Relaxed structures: Ca3S2Se

Films of Ca3S2Se with (11-20) faces were cut to different thicknesses. Each has the bulk's composition, and bare surfaces. Indices refer to the conventional cell of the ordered crystal (P-6m2). The in-plane lattice was held at the bulk's, and all atoms relaxed.

The (11-20) surface of Ca3S2Se (P-6m2), 4.0 Å film, relaxed in r2SCAN (VASP):
12
Lattice="10.3797 0 0 0 6.9882 0 0 0 14.9915" pbc="T T F"
Se 0 3.057 6.204
S 3.446 5.992 6.637
S 6.934 5.992 6.637
Ca 5.19 3.95 6.807
Ca 1.743 0.987 7.022
Ca 8.637 0.987 7.022
Ca 1.743 4.481 7.969
Ca 8.637 4.481 7.969
Ca 5.19 0.456 8.185
S 3.446 2.498 8.354
S 6.934 2.498 8.354
Se 0 6.551 8.787

The (11-20) surface of Ca3S2Se (P-6m2), 4.0 Å film, relaxed in PBEsol (Quantum ESPRESSO):
12
Lattice="10.2513 0 0 0 6.8987 0 0 0 14.9915" pbc="T T F"
Se 0 3.046 6.218
S 3.412 5.907 6.65
S 6.84 5.907 6.65
Ca 5.126 3.876 6.789
Ca 1.726 0.979 7.002
Ca 8.526 0.979 7.002
Ca 1.726 4.429 7.989
Ca 8.526 4.429 7.989
Ca 5.126 0.427 8.203
S 3.412 2.458 8.342
S 6.84 2.458 8.342
Se 0 6.496 8.774

The (11-20) surface of Ca3S2Se (P-6m2), 6.0 Å film, relaxed in r2SCAN (VASP):
18
Lattice="10.3797 0 0 0 6.9882 0 0 0 16.9829" pbc="T T F"
Se 0 3.172 6.318
Ca 5.19 3.969 6.627
S 3.365 5.868 6.586
S 7.015 5.868 6.586
Ca 1.859 1.088 6.666
Ca 8.521 1.088 6.666
Ca 5.19 0.054 8.491
S 3.513 2.396 8.491
S 6.867 2.396 8.491
Ca 1.76 4.545 8.491
Ca 8.619 4.545 8.491
Se 0 6.849 8.491
Ca 1.859 1.088 10.316
Ca 8.521 1.088 10.316
Ca 5.19 3.969 10.356
S 3.365 5.868 10.397
S 7.015 5.868 10.397
Se 0 3.172 10.665

The (11-20) surface of Ca3S2Se (P-6m2), 6.0 Å film, relaxed in PBEsol (Quantum ESPRESSO):
18
Lattice="10.2513 0 0 0 6.8987 0 0 0 16.9829" pbc="T T F"
Se 0 3.145 6.345
Ca 5.126 3.907 6.649
S 3.326 5.789 6.609
S 6.926 5.789 6.609
Ca 1.84 1.079 6.685
Ca 8.411 1.079 6.685
Ca 5.126 0.044 8.491
S 3.477 2.361 8.491
S 6.774 2.361 8.491
Ca 1.742 4.487 8.491
Ca 8.51 4.487 8.491
Se 0 6.769 8.491
Ca 1.84 1.079 10.298
Ca 8.411 1.079 10.298
Ca 5.126 3.907 10.334
S 3.326 5.789 10.374
S 6.926 5.789 10.374
Se 0 3.145 10.638

The (11-20) surface of Ca3S2Se (P-6m2), 8.0 Å film, relaxed in r2SCAN (VASP):
24
Lattice="10.3797 0 0 0 6.9882 0 0 0 18.9744" pbc="T T F"
Se 0 3.207 6.28
S 3.4 5.895 6.578
S 6.98 5.895 6.578
Ca 1.833 1.089 6.724
Ca 8.547 1.089 6.724
Ca 5.19 3.91 6.716
Ca 1.773 4.562 8.302
Ca 8.606 4.562 8.302
Ca 5.19 0.091 8.389
S 3.478 2.381 8.451
S 6.901 2.381 8.451
Se 0 6.868 8.53
Se 0 3.374 10.444
S 3.478 5.875 10.524
S 6.901 5.875 10.524
Ca 5.19 3.585 10.586
Ca 1.773 1.068 10.672
Ca 8.606 1.068 10.672
Ca 1.833 4.583 12.25
Ca 8.547 4.583 12.25
Ca 5.19 0.416 12.258
S 3.4 2.401 12.396
S 6.98 2.401 12.396
Se 0 6.701 12.695

The (11-20) surface of Ca3S2Se (P-6m2), 8.0 Å film, relaxed in PBEsol (Quantum ESPRESSO):
24
Lattice="10.2513 0 0 0 6.8987 0 0 0 18.9744" pbc="T T F"
Se 0 3.18 6.327
S 3.364 5.818 6.613
S 6.888 5.818 6.613
Ca 1.814 1.078 6.752
Ca 8.437 1.078 6.752
Ca 5.126 3.848 6.751
Ca 1.758 4.508 8.327
Ca 8.493 4.508 8.327
Ca 5.126 0.082 8.41
S 3.439 2.344 8.47
S 6.813 2.344 8.47
Se 0 6.787 8.539
Se 0 3.338 10.436
S 3.439 5.793 10.504
S 6.813 5.793 10.504
Ca 1.758 1.058 10.647
Ca 8.493 1.058 10.647
Ca 5.126 3.531 10.565
Ca 5.126 0.399 12.223
Ca 1.814 4.528 12.223
Ca 8.437 4.528 12.223
S 3.364 2.368 12.362
S 6.888 2.368 12.362
Se 0 6.63 12.647

The (11-20) surface of Ca3S2Se (P-6m2), 10.0 Å film, relaxed in r2SCAN (VASP):
30
Lattice="10.3797 0 0 0 6.9882 0 0 0 20.9659" pbc="T T F"
Se 0 3.215 6.274
S 3.391 5.89 6.571
S 6.989 5.89 6.571
Ca 1.839 1.1 6.665
Ca 8.541 1.1 6.665
Ca 5.19 3.933 6.672
Ca 5.19 0.031 8.441
S 3.488 2.371 8.444
S 6.892 2.371 8.444
Ca 1.773 4.585 8.372
Ca 8.607 4.585 8.372
Se 0 6.907 8.486
Ca 1.85 1.135 10.483
Ca 8.53 1.135 10.483
Se 0 3.418 10.483
Ca 5.19 3.578 10.483
S 3.428 5.803 10.483
S 6.952 5.803 10.483
Ca 5.19 0.031 12.525
S 3.488 2.371 12.522
S 6.892 2.371 12.522
Se 0 6.907 12.48
Ca 1.773 4.585 12.594
Ca 8.607 4.585 12.594
Ca 1.839 1.1 14.301
Ca 8.541 1.1 14.301
Ca 5.19 3.933 14.293
S 3.391 5.89 14.394
S 6.989 5.89 14.394
Se 0 3.215 14.692

The (11-20) surface of Ca3S2Se (P-6m2), 10.0 Å film, relaxed in PBEsol (Quantum ESPRESSO):
30
Lattice="10.2513 0 0 0 6.8987 0 0 0 20.9659" pbc="T T F"
Se 0 3.187 6.332
S 3.353 5.814 6.62
S 6.898 5.814 6.62
Ca 1.819 1.088 6.71
Ca 8.432 1.088 6.71
Ca 5.126 3.873 6.718
Ca 1.756 4.527 8.403
Ca 8.496 4.527 8.403
Ca 5.126 0.024 8.472
S 3.45 2.337 8.471
S 6.801 2.337 8.471
Se 0 6.823 8.515
Ca 1.834 1.124 10.483
Ca 8.417 1.124 10.483
Se 0 3.378 10.483
Ca 5.126 3.528 10.483
S 3.387 5.724 10.483
S 6.864 5.724 10.483
Ca 5.126 0.024 12.494
S 3.45 2.337 12.495
S 6.801 2.337 12.495
Se 0 6.823 12.451
Ca 1.756 4.527 12.563
Ca 8.496 4.527 12.563
Ca 5.126 3.873 14.248
Ca 1.819 1.088 14.256
Ca 8.432 1.088 14.256
S 3.353 5.814 14.346
S 6.898 5.814 14.346
Se 0 3.187 14.634
